Relaxed structures from a DFT study of these cases:
- a Ga vacancy near the interface of amorphous Al2O3 on amorphous InGaZnO4
- a Ga vacancy with added H near the interface of amorphous Al2O3 on amorphous InGaZnO4

They can include metastable forms and reference structures, such as a clean host or a free molecule. Learned potentials proposed many of the starting structures, and made any amorphous part.

A periodic cell (Al52Ga19HIn20O158Zn20), relaxed in r2SCAN:
270
Lattice="11 0 0 0 11 0 0 0 25.6374" pbc="T T T"
Ga 8.36 3.728 0.246
O 7.579 9.472 0.245
O 0.282 9.9 0.26
In 2.589 3.933 0.501
Zn 3.557 0.505 0.647
Zn 6.906 0.229 0.69
O 5.734 7.177 0.765
Ga 5.708 5.276 1.101
O 8.973 5.301 1.13
In 3.578 7.479 1.108
In 9.407 9.063 1.079
O 5.822 3.199 1.2
In 10.94 6.113 1.16
O 1.378 7.692 1.177
O 3.85 5.353 1.359
O 3.077 2.168 1.633
O 9.074 2.64 1.604
Zn 10.979 2.873 1.616
O 3.337 9.799 1.607
O 0.41 0.952 1.746
Zn 1.462 9.617 1.863
O 0.914 4.449 2.202
O 5.815 0.263 2.369
O 8.79 10.575 2.498
Ga 5.785 2.093 2.594
O 9.623 7.525 2.577
O 6.387 5.513 2.914
Zn 8.441 5.781 2.963
Ga 10.366 0.289 3.087
O 4.25 7.668 3.135
Ga 2.822 1.983 3.42
Zn 8.815 2.858 3.483
O 0.39 9.711 3.526
In 4.259 9.848 3.498
O 1.033 6.699 3.786
O 7.134 2.061 3.873
O 4.57 2.646 3.919
Zn 4.954 4.657 3.976
Ga 1.314 4.853 3.983
Ga 10.71 7.969 4.011
In 7.359 10.879 4.149
O 2.9 0.333 4.168
O 9.33 4.508 4.282
Zn 2.851 7.104 4.348
In 6.006 7.284 4.31
O 1.641 2.975 4.382
O 10.085 1.44 4.501
O 6.012 9.346 4.462
O 3.181 5.157 4.597
O 7.886 6.859 5.069
Zn 1.591 10.188 5.055
O 2.943 8.831 5.192
Ga 5.703 2.369 5.516
O 8.727 10.011 5.507
Zn 0.073 2.906 5.631
O 6.13 4.191 5.569
O 10.615 8.092 5.82
O 0.806 4.835 5.918
O 6.516 0.813 5.974
In 8.268 4.951 5.986
O 5.011 6.816 6.15
In 2.746 3.93 6.332
In 9.737 0.501 6.482
O 4.137 2.285 6.653
Zn 0.26 6.477 6.739
In 8.616 8.203 6.651
O 0.783 10.701 6.751
O 9.694 2.588 7.048
In 3.831 8.274 7.004
Zn 2.729 0.826 7.192
O 1.474 2.422 7.165
Zn 5.655 5.353 7.305
O 9.381 6.248 7.418
O 4.104 10.335 7.489
O 1.699 7.605 7.639
In 6.269 10.743 7.724
O 7.4 4.391 7.824
O 6.961 8.741 7.869
Ga 0.753 9.209 7.869
O 3.928 4.494 8.008
O 8.374 0.382 8.125
In 8.037 2.512 8.528
Ga 4.38 2.602 8.585
O 10.03 9.011 8.579
O 6.04 1.777 8.71
In 0.215 3.006 8.748
Zn 8.528 5.472 9.047
O 4.082 8.229 9.115
O 3.298 1.105 9.192
O 5.795 6.016 9.279
O 1.806 9.698 9.372
Ga 3.796 10.095 9.508
O 10.871 1.145 9.632
O 9.432 3.777 9.656
Zn 2.181 7.547 9.651
In 6.158 8.01 9.709
Ga 4.206 5.261 9.772
In 9.299 10.886 9.933
O 1.661 3.819 9.985
O 5.696 10.258 9.98
Zn 1.587 0.506 10.084
Ga 9.937 7.902 10.11
O 8.276 7.054 10.212
O 4.468 3.463 10.318
O 0.387 6.877 10.385
Zn 6.122 1.155 10.614
O 8.044 1.482 10.591
O 3.014 6.201 10.753
Ga 2.901 2.984 11.203
O 9.769 9.392 11.263
In 1.17 5.245 11.547
O 3.352 9.804 11.543
O 2.175 1.392 11.673
In 9.26 2.797 11.668
Zn 7.938 6.354 12.044
O 5.687 7.863 12.044
O 5.136 1.479 12.234
O 0.095 3.453 12.321
O 8.361 4.572 12.37
O 5.889 6.411 12.395
O 2.84 4.181 12.598
Zn 4.712 10.642 12.552
H 4.042 7.813 12.671
O 10.072 0.985 12.751
Ga 2.139 9.191 12.811
Ga 0.879 1.368 12.928
Zn 4.332 5.206 13.043
Ga 9.78 9.144 13.097
O 8.298 7.963 13.163
O 3.32 7.773 13.339
O 0.518 8.319 13.272
O 0.407 5.617 13.531
Ga 5.886 2.326 13.644
O 7.734 2.292 13.694
Ga 6.607 8.411 13.71
O 1.624 10.726 13.723
O 5.931 4.175 13.901
O 6.13 10.206 13.878
Al 7.923 4.122 14.004
Al 0.153 3.954 14.112
O 0.965 2.372 14.415
Al 0.557 7.01 14.531
O 9.599 10.046 14.659
In 9.361 1.206 14.782
O 9.502 3.664 14.846
O 7.636 5.634 14.963
O 4.094 5.732 15.073
O 5.739 7.575 15.144
Al 3.657 7.519 15.197
O 5.336 1.56 15.277
Al 5.853 5.526 15.373
O 3.245 9.344 15.391
Al 1.879 10.496 15.45
Al 6.249 0.027 15.491
O 1.991 6.814 15.482
O 10.21 7.31 15.609
O 3.106 3.42 15.827
O 0.738 4.292 15.954
Al 2.478 5.095 15.982
O 7.837 0.462 16.113
Al 1.481 2.508 16.128
Al 8.618 6.589 16.141
Al 9.877 9.04 16.136
O 2.299 0.933 16.321
O 8.183 8.367 16.312
O 0.569 9.702 16.348
Al 4.621 2.803 16.422
O 10.573 1.893 16.566
O 5.778 4.174 16.625
O 5.643 9.824 16.615
Al 9.829 3.587 16.706
Al 6.498 8.219 16.898
Al 3.999 9.417 17.008
O 8.073 2.904 17.246
O 9.031 5.178 17.162
O 4.041 7.664 17.165
O 6.854 6.416 17.295
Al 7.289 4.485 17.557
Al 7.915 1.228 17.725
O 2.537 5.319 17.759
O 4.336 1.992 17.93
O 1.609 2.617 18.043
O 2.877 10.206 17.98
Al 1.101 9.639 18.078
Al 2.7 1.059 18.205
Al 2.869 6.956 18.341
O 10.373 3.547 18.499
O 1.432 7.963 18.474
O 10.232 9.139 18.462
O 6.494 0.601 18.562
Al 10.902 1.809 18.623
Al 1.242 4.351 18.647
O 6.755 8.554 18.642
O 9.302 0.814 18.747
O 0.899 0.251 18.827
O 0.18 5.76 18.933
Al 7.266 6.871 19.119
Al 9.492 5.081 19.21
Al 10.773 7.471 19.222
O 7.502 4.83 19.292
O 9.013 6.894 19.267
Al 5.163 1.59 19.485
Al 6.373 10.082 19.623
Al 9.446 10.272 19.627
O 3.435 0.967 19.942
O 4.725 9.385 19.917
O 3.525 6.772 19.954
O 1.974 4.242 20.324
O 6.021 6.492 20.342
O 0.473 1.948 20.436
O 5.998 2.953 20.4
O 7.947 9.992 20.465
Al 0.943 0.221 20.726
Al 6.203 4.746 20.785
O 2.06 9.784 20.846
O 5.787 0.501 20.888
O 9.757 4.736 20.942
Al 4.925 7.851 20.872
Al 3.743 10.477 20.924
O 0.145 7.551 20.955
Al 2.983 5.523 21.063
O 10.402 10.407 21.067
Al 1.328 3.031 21.471
Al 6.61 1.859 21.745
O 4.414 4.656 21.682
Al 0.04 5.842 21.77
Al 1.69 8.181 21.789
O 6.207 8.618 21.929
O 1.798 6.274 22.126
O 3.571 8.186 22.085
Al 7.613 9.56 22.154
O 8.276 2.339 22.28
O 7.216 4.886 22.32
Al 8.917 4.21 22.449
O 1.013 0.466 22.531
O 2.714 2.475 22.505
O 0.426 3.978 22.621
O 3.929 10.947 22.722
Al 4.157 3.413 22.928
Al 10.624 10.213 22.864
O 9.809 6.019 23.044
O 9.103 9.059 22.989
O 7.138 0.077 23.145
O 5.639 2.45 23.117
Al 2.502 0.852 23.287
O 0.793 8.856 23.291
Al 4.163 7.913 23.697
Al 5.397 10.794 23.737
Al 8.461 1.342 23.778
Al 6.603 5.761 23.753
O 5.042 6.44 23.765
Al 9.278 7.471 23.795
O 9.972 0.458 24.166
O 9.324 3.716 24.23
Al 0.105 3.918 24.323
O 7.608 7.142 24.293
O 5.294 9.152 24.419
O 4.068 3.476 24.695
O 2.819 8.009 24.814
O 2.151 0.514 24.944
Al 5.731 2.663 25.032
Al 1.049 8.38 25.035
O 6.691 4.573 25.123
O 5.205 0.822 25.205
O 7.513 1.933 25.178
O 1.018 5.115 25.23
O 0.563 2.545 25.333
O 10.279 7.652 25.257
Al 6.543 8.201 25.256
Al 0.434 0.722 25.483

A periodic cell (Al52Ga19HIn20O158Zn20), relaxed in r2SCAN:
270
Lattice="11 0 0 0 11 0 0 0 25.6374" pbc="T T T"
Ga 8.368 3.709 0.229
O 7.579 9.465 0.26
O 0.283 9.898 0.265
In 2.605 3.939 0.499
Zn 3.557 0.506 0.642
Zn 6.882 0.219 0.661
O 5.751 7.182 0.779
Ga 5.724 5.282 1.085
O 8.995 5.283 1.105
In 10.954 6.11 1.137
In 3.599 7.487 1.104
In 9.412 9.059 1.074
O 5.824 3.206 1.186
O 1.392 7.69 1.176
O 3.867 5.357 1.375
O 3.085 2.167 1.637
O 9.089 2.629 1.596
Zn 10.993 2.876 1.601
O 3.344 9.816 1.633
O 0.43 0.954 1.747
Zn 1.469 9.613 1.852
O 0.925 4.453 2.193
O 5.828 0.26 2.37
O 8.818 10.555 2.526
Ga 5.794 2.092 2.57
O 9.626 7.511 2.572
O 6.419 5.529 2.904
Zn 8.46 5.762 2.924
Ga 10.391 0.294 3.088
O 4.291 7.691 3.134
Ga 2.839 1.982 3.423
Zn 8.837 2.863 3.471
O 0.404 9.704 3.52
In 4.287 9.868 3.511
O 7.149 2.08 3.84
O 1.062 6.712 3.774
O 4.589 2.663 3.897
Zn 4.971 4.677 3.939
Ga 1.333 4.867 3.965
Ga 10.719 7.957 3.997
In 7.401 10.893 4.145
O 2.928 0.353 4.234
O 9.353 4.516 4.267
Zn 2.881 7.115 4.324
In 6.052 7.307 4.3
O 1.659 2.989 4.375
O 10.104 1.431 4.513
O 6.037 9.374 4.496
O 3.204 5.171 4.578
Zn 1.595 10.144 5.035
O 7.911 6.892 5.111
O 2.974 8.826 5.198
Ga 5.739 2.4 5.473
O 6.155 4.217 5.545
Zn 0.081 2.927 5.611
O 8.723 10.035 5.582
O 10.654 8.108 5.805
O 6.597 0.877 5.949
O 0.825 4.859 5.902
In 8.305 4.972 5.975
O 5.053 6.819 6.137
In 2.762 3.943 6.298
In 9.798 0.506 6.523
O 4.153 2.285 6.596
Zn 0.307 6.505 6.736
In 8.673 8.212 6.691
O 0.864 10.705 6.759
O 9.713 2.603 7.035
In 3.874 8.257 6.995
Zn 2.749 0.838 7.052
O 1.49 2.451 7.148
Zn 5.692 5.348 7.275
O 9.43 6.249 7.418
O 4.226 10.34 7.416
In 6.377 10.757 7.641
O 1.755 7.619 7.66
O 7.433 4.388 7.805
O 7.013 8.779 7.947
Ga 0.823 9.228 7.905
O 3.956 4.474 7.982
O 8.42 0.382 8.165
In 8.063 2.515 8.514
Ga 4.378 2.586 8.525
O 10.098 8.999 8.569
O 6.044 1.758 8.655
In 0.226 3.044 8.727
Zn 8.557 5.466 9.039
O 3.297 1.09 9.09
O 4.131 8.277 9.114
O 5.82 6.012 9.239
Ga 3.866 10.169 9.337
O 1.911 9.735 9.394
O 10.866 1.131 9.509
O 9.456 3.785 9.658
Ga 4.261 5.214 9.738
Zn 2.247 7.574 9.689
In 6.191 7.997 9.744
Zn 1.586 0.593 9.968
O 1.67 3.813 9.998
In 9.3 10.934 10.033
Ga 9.975 7.896 10.097
O 8.325 7.033 10.196
O 5.597 10.306 10.196
O 4.474 3.406 10.289
O 0.447 6.888 10.387
Zn 6.068 1.33 10.593
O 8.012 1.536 10.561
O 3.098 6.188 10.733
Ga 2.92 3.039 11.27
O 9.776 9.368 11.258
O 2.178 1.388 11.649
In 1.078 5.215 11.552
In 9.214 2.807 11.699
O 3.282 10.026 11.819
O 5.863 8.018 11.945
H 2.941 10.964 11.877
Zn 7.941 6.35 12.039
O 5.122 1.407 12.238
O 0.081 3.422 12.322
O 5.879 6.551 12.338
Zn 5.164 10.409 12.293
O 8.359 4.579 12.379
O 10.045 0.959 12.647
O 2.818 4.303 12.581
Zn 3.9 5.924 12.7
Ga 0.839 1.336 12.912
Ga 2.233 9.092 13.125
Ga 9.813 9.09 13.095
O 8.36 7.89 13.19
O 3.33 7.669 13.391
O 0.512 8.274 13.355
O 0.335 5.594 13.545
O 7.738 2.246 13.624
Ga 5.859 2.303 13.625
Ga 6.672 8.324 13.775
O 1.5 10.715 13.752
O 5.984 4.118 13.891
O 6.281 10.146 13.874
Al 7.883 4.101 14.005
Al 0.12 3.929 14.133
O 0.913 2.329 14.409
Al 0.505 6.955 14.595
O 9.57 10.053 14.611
In 9.327 1.194 14.75
O 9.462 3.621 14.846
O 7.589 5.615 14.976
O 4.02 5.684 15.072
O 5.708 7.52 15.145
Al 5.76 5.394 15.208
Al 3.601 7.454 15.185
O 5.346 1.533 15.272
O 3.104 9.325 15.346
Al 1.752 10.513 15.48
Al 6.263 10.998 15.47
O 1.927 6.77 15.559
O 10.146 7.297 15.647
O 3.075 3.365 15.836
O 0.717 4.261 15.94
Al 2.479 5.054 15.981
O 7.84 0.439 16.122
Al 1.442 2.491 16.136
Al 9.793 9.036 16.08
Al 8.54 6.577 16.169
O 2.248 0.916 16.342
O 8.1 8.381 16.261
Al 4.605 2.772 16.416
O 0.461 9.711 16.388
O 10.537 1.874 16.57
O 5.734 4.172 16.609
O 5.574 9.811 16.563
Al 9.773 3.557 16.719
Al 6.41 8.183 16.884
Al 3.926 9.423 16.937
O 4.017 7.674 17.141
O 8.026 2.898 17.244
O 9.01 5.159 17.165
O 6.884 6.426 17.348
Al 7.243 4.5 17.544
Al 7.898 1.22 17.725
O 2.525 5.29 17.767
O 4.307 1.965 17.929
O 2.834 10.18 17.973
O 1.576 2.602 18.055
Al 1.044 9.616 18.107
Al 2.668 1.039 18.212
Al 2.85 6.943 18.32
O 10.339 3.529 18.504
O 1.408 7.939 18.477
O 6.47 0.593 18.554
Al 10.877 1.798 18.636
O 6.725 8.572 18.622
O 10.223 9.125 18.558
Al 1.229 4.338 18.653
O 0.876 0.242 18.848
O 9.272 0.807 18.771
O 0.163 5.737 18.968
Al 7.261 6.899 19.119
Al 9.462 5.061 19.213
Al 10.753 7.454 19.245
O 7.482 4.803 19.297
O 9 6.878 19.287
Al 5.14 1.58 19.482
Al 6.354 10.085 19.609
Al 9.417 10.269 19.662
O 3.415 0.946 19.949
O 3.523 6.769 19.937
O 4.72 9.383 19.946
O 1.983 4.224 20.321
O 6.026 6.505 20.348
O 5.962 2.957 20.396
O 0.457 1.944 20.453
O 7.913 9.956 20.48
Al 0.917 0.217 20.74
Al 6.206 4.751 20.764
O 5.79 0.508 20.89
Al 4.914 7.844 20.878
O 2.028 9.769 20.854
Al 3.709 10.456 20.927
O 9.739 4.718 20.951
Al 2.98 5.52 21.048
O 0.121 7.539 20.98
O 10.365 10.432 21.104
Al 1.336 3.023 21.468
Al 6.594 1.874 21.728
O 4.412 4.672 21.689
Al 0.032 5.82 21.767
Al 1.672 8.163 21.792
O 6.176 8.595 21.989
O 1.793 6.262 22.115
O 3.554 8.173 22.088
Al 7.593 9.537 22.17
O 8.261 2.329 22.277
O 7.205 4.88 22.317
Al 8.9 4.193 22.446
O 1.009 0.457 22.547
O 2.719 2.467 22.508
O 0.442 3.977 22.616
O 3.92 10.932 22.722
Al 4.154 3.419 22.92
Al 10.612 10.206 22.88
O 9.094 9.048 23.003
O 5.634 2.449 23.116
O 9.814 5.998 23.06
O 7.137 0.055 23.166
Al 2.502 0.847 23.288
O 0.785 8.848 23.3
Al 6.602 5.764 23.745
Al 4.171 7.924 23.692
Al 5.394 10.788 23.728
Al 8.45 1.327 23.771
O 5.045 6.449 23.805
Al 9.285 7.458 23.795
O 9.964 0.452 24.18
O 9.331 3.692 24.219
Al 0.111 3.916 24.311
O 7.615 7.136 24.299
O 5.286 9.161 24.448
O 4.072 3.485 24.692
O 2.829 8.022 24.819
O 2.152 0.508 24.948
Al 5.732 2.667 25.018
Al 1.057 8.38 25.034
O 6.702 4.573 25.115
O 5.2 0.825 25.199
O 7.51 1.93 25.175
O 1.033 5.109 25.221
O 0.569 2.543 25.327
O 10.286 7.648 25.262
Al 6.545 8.197 25.252
Al 0.434 0.722 25.477

A periodic cell (Al52Ga19HIn20O158Zn20), relaxed in r2SCAN:
270
Lattice="11 0 0 0 11 0 0 0 25.6374" pbc="T T T"
Ga 8.365 3.712 0.25
O 7.582 9.451 0.259
O 0.287 9.889 0.272
In 2.602 3.919 0.493
Zn 3.567 0.478 0.632
Zn 6.897 0.209 0.669
O 5.756 7.163 0.795
Ga 5.722 5.262 1.109
In 10.943 6.101 1.145
In 3.591 7.46 1.105
In 9.412 9.045 1.085
O 5.834 3.181 1.208
O 8.985 5.276 1.161
O 1.385 7.674 1.181
O 3.862 5.336 1.366
O 3.103 2.15 1.625
O 9.073 2.619 1.613
Zn 10.975 2.862 1.611
O 3.349 9.777 1.605
O 0.429 0.947 1.755
Zn 1.474 9.597 1.861
O 0.919 4.436 2.195
O 5.82 0.234 2.366
O 8.809 10.552 2.517
Ga 5.776 2.061 2.591
O 9.63 7.508 2.598
O 6.404 5.483 2.939
Zn 8.469 5.754 2.997
Ga 10.383 0.281 3.09
O 4.271 7.647 3.139
Ga 2.82 1.952 3.401
Zn 8.789 2.837 3.48
O 0.407 9.701 3.528
In 4.286 9.824 3.488
O 1.055 6.694 3.796
O 7.118 2.026 3.885
O 4.57 2.62 3.932
Zn 4.981 4.618 3.979
Ga 1.341 4.846 3.956
Ga 10.732 7.963 4.015
O 2.924 0.309 4.16
In 7.381 10.846 4.154
O 9.323 4.456 4.331
Zn 2.876 7.085 4.35
In 6.026 7.256 4.318
O 1.646 2.948 4.376
O 10.083 1.43 4.505
O 6.035 9.314 4.461
O 3.206 5.131 4.578
Zn 1.615 10.171 5.043
O 7.895 6.819 5.111
O 2.961 8.809 5.197
Ga 5.703 2.305 5.516
O 8.742 10.002 5.54
Zn 10.989 2.966 5.591
O 6.157 4.124 5.619
O 10.645 8.091 5.831
O 0.814 4.818 5.877
O 6.522 0.762 5.984
In 8.269 4.911 6.047
In 2.721 3.829 6.247
O 5.032 6.791 6.172
In 9.74 0.524 6.491
O 4.128 2.232 6.662
Zn 0.31 6.459 6.712
In 8.638 8.186 6.666
O 0.796 10.692 6.735
O 9.62 2.638 7.018
In 3.84 8.256 7.013
Zn 2.681 0.765 7.202
O 1.431 2.396 7.156
Zn 5.599 5.276 7.26
O 9.446 6.208 7.399
O 4.12 10.309 7.487
O 1.713 7.583 7.642
In 6.296 10.716 7.745
Ga 0.724 9.176 7.818
O 3.852 4.494 7.911
O 6.969 8.693 7.896
O 7.36 4.491 7.964
O 8.397 0.395 8.145
In 8.044 2.541 8.541
O 10.005 8.992 8.544
Ga 4.363 2.519 8.581
O 6.054 1.785 8.709
In 0.306 3.006 8.795
Zn 8.756 5.459 9.064
O 4.117 8.208 9.119
O 3.281 1.05 9.172
O 1.781 9.661 9.341
O 5.511 5.952 9.423
Ga 3.819 10.077 9.505
O 10.947 1.123 9.6
O 9.522 3.753 9.66
Ga 3.681 5.106 9.663
Zn 2.102 7.66 9.69
H 6.108 5.311 9.829
In 6.166 8.028 9.755
O 1.808 3.957 9.948
O 5.719 10.283 9.952
In 9.334 10.934 9.958
Ga 9.864 7.921 10.095
Zn 1.635 0.448 10.157
O 8.218 7.01 10.188
O 4.42 3.465 10.256
O 0.283 6.841 10.329
Zn 6.136 1.15 10.629
O 8.052 1.521 10.577
O 2.917 6.311 10.783
O 9.718 9.392 11.25
Ga 3.002 3.024 11.386
O 3.311 9.88 11.495
In 1.052 5.269 11.566
O 2.155 1.474 11.681
In 9.243 2.788 11.731
O 5.826 7.993 11.943
Zn 7.946 6.397 12.114
O 5.092 1.509 12.212
O 0.075 3.51 12.3
O 8.363 4.603 12.344
O 5.87 6.531 12.321
O 2.86 4.365 12.59
Zn 4.696 10.63 12.557
O 10.11 0.969 12.719
Zn 3.914 5.988 12.702
Ga 2.238 9.095 12.84
Ga 0.914 1.275 12.978
Ga 9.797 9.141 13.104
O 8.303 7.99 13.19
O 0.515 8.318 13.259
O 3.315 7.731 13.395
O 7.766 2.273 13.594
Ga 5.893 2.353 13.618
O 0.392 5.64 13.567
Ga 6.583 8.433 13.709
O 1.687 10.683 13.713
O 6.02 4.159 13.892
O 6.117 10.237 13.865
Al 7.913 4.139 13.989
Al 0.153 3.965 14.119
O 0.975 2.379 14.389
Al 0.565 7.038 14.564
O 9.618 10.077 14.65
In 9.352 1.219 14.773
O 9.491 3.649 14.824
O 7.63 5.66 14.951
O 4.049 5.746 15.066
O 5.742 7.579 15.134
Al 5.793 5.455 15.199
Al 3.627 7.526 15.189
O 5.346 1.588 15.255
O 3.252 9.354 15.415
Al 6.239 0.046 15.486
Al 1.889 10.486 15.457
O 1.956 6.83 15.571
O 10.192 7.338 15.608
O 3.099 3.416 15.829
O 0.732 4.283 15.944
Al 2.5 5.105 15.976
O 7.828 0.492 16.1
Al 1.481 2.515 16.121
Al 8.591 6.617 16.143
Al 9.864 9.059 16.133
O 2.288 0.936 16.313
O 8.169 8.409 16.299
O 0.566 9.707 16.348
Al 4.629 2.83 16.41
O 10.568 1.9 16.55
O 5.768 4.217 16.593
O 5.644 9.843 16.613
Al 9.826 3.6 16.699
Al 6.481 8.216 16.886
Al 4.008 9.423 17.02
O 9.05 5.196 17.146
O 8.063 2.935 17.23
O 4.07 7.676 17.189
O 6.918 6.452 17.333
Al 7.28 4.538 17.524
Al 7.916 1.258 17.713
O 2.545 5.31 17.766
O 4.345 2.005 17.917
O 1.606 2.615 18.041
O 2.881 10.22 17.987
Al 1.104 9.641 18.077
Al 2.707 1.07 18.195
Al 2.88 6.955 18.332
O 10.374 3.551 18.492
O 1.443 7.969 18.483
O 10.237 9.145 18.467
O 6.501 0.625 18.561
Al 10.904 1.813 18.619
Al 1.25 4.353 18.647
O 6.761 8.585 18.636
O 9.298 0.823 18.74
O 0.896 0.252 18.83
O 0.19 5.761 18.954
Al 7.287 6.909 19.117
Al 9.489 5.085 19.202
Al 10.783 7.477 19.223
O 7.511 4.832 19.283
O 9.03 6.904 19.287
Al 5.17 1.611 19.475
Al 6.381 10.104 19.609
Al 9.445 10.279 19.623
O 3.445 0.985 19.936
O 4.739 9.399 19.932
O 3.538 6.775 19.952
O 1.986 4.235 20.325
O 6.047 6.515 20.348
O 0.474 1.949 20.436
O 5.999 2.973 20.398
O 7.946 9.994 20.471
Al 0.942 0.223 20.722
Al 6.234 4.765 20.767
O 5.796 0.522 20.889
O 9.76 4.736 20.938
Al 4.931 7.857 20.873
O 2.073 9.794 20.855
Al 3.751 10.499 20.915
O 0.152 7.567 20.958
Al 2.992 5.523 21.057
O 10.4 10.411 21.068
Al 1.334 3.03 21.468
Al 6.615 1.884 21.734
O 4.425 4.672 21.693
Al 0.04 5.851 21.747
Al 1.7 8.181 21.786
O 6.196 8.622 21.969
O 1.796 6.266 22.117
O 3.574 8.167 22.092
Al 7.616 9.553 22.155
O 8.284 2.334 22.288
O 7.23 4.884 22.321
O 1.013 0.467 22.533
O 2.721 2.475 22.509
Al 8.938 4.208 22.451
O 0.415 3.957 22.62
O 3.935 10.944 22.721
Al 4.166 3.417 22.922
Al 10.629 10.208 22.86
O 9.824 6.018 23.039
O 9.11 9.052 22.989
O 5.65 2.455 23.119
O 7.148 0.058 23.162
Al 2.506 0.849 23.283
O 0.8 8.854 23.296
Al 4.172 7.907 23.7
Al 5.406 10.774 23.727
Al 8.458 1.319 23.775
Al 6.616 5.749 23.756
O 5.061 6.441 23.809
Al 9.287 7.465 23.791
O 9.976 0.447 24.174
O 9.331 3.728 24.244
Al 0.112 3.907 24.321
O 7.623 7.127 24.304
O 5.29 9.146 24.446
O 4.079 3.47 24.695
O 2.825 7.996 24.819
O 2.154 0.503 24.942
Al 5.74 2.653 25.027
Al 1.057 8.372 25.034
O 6.701 4.562 25.134
O 5.212 0.811 25.198
O 7.521 1.922 25.179
O 1.032 5.101 25.228
O 0.567 2.534 25.339
O 10.285 7.642 25.261
Al 6.544 8.179 25.26
Al 0.439 0.71 25.48
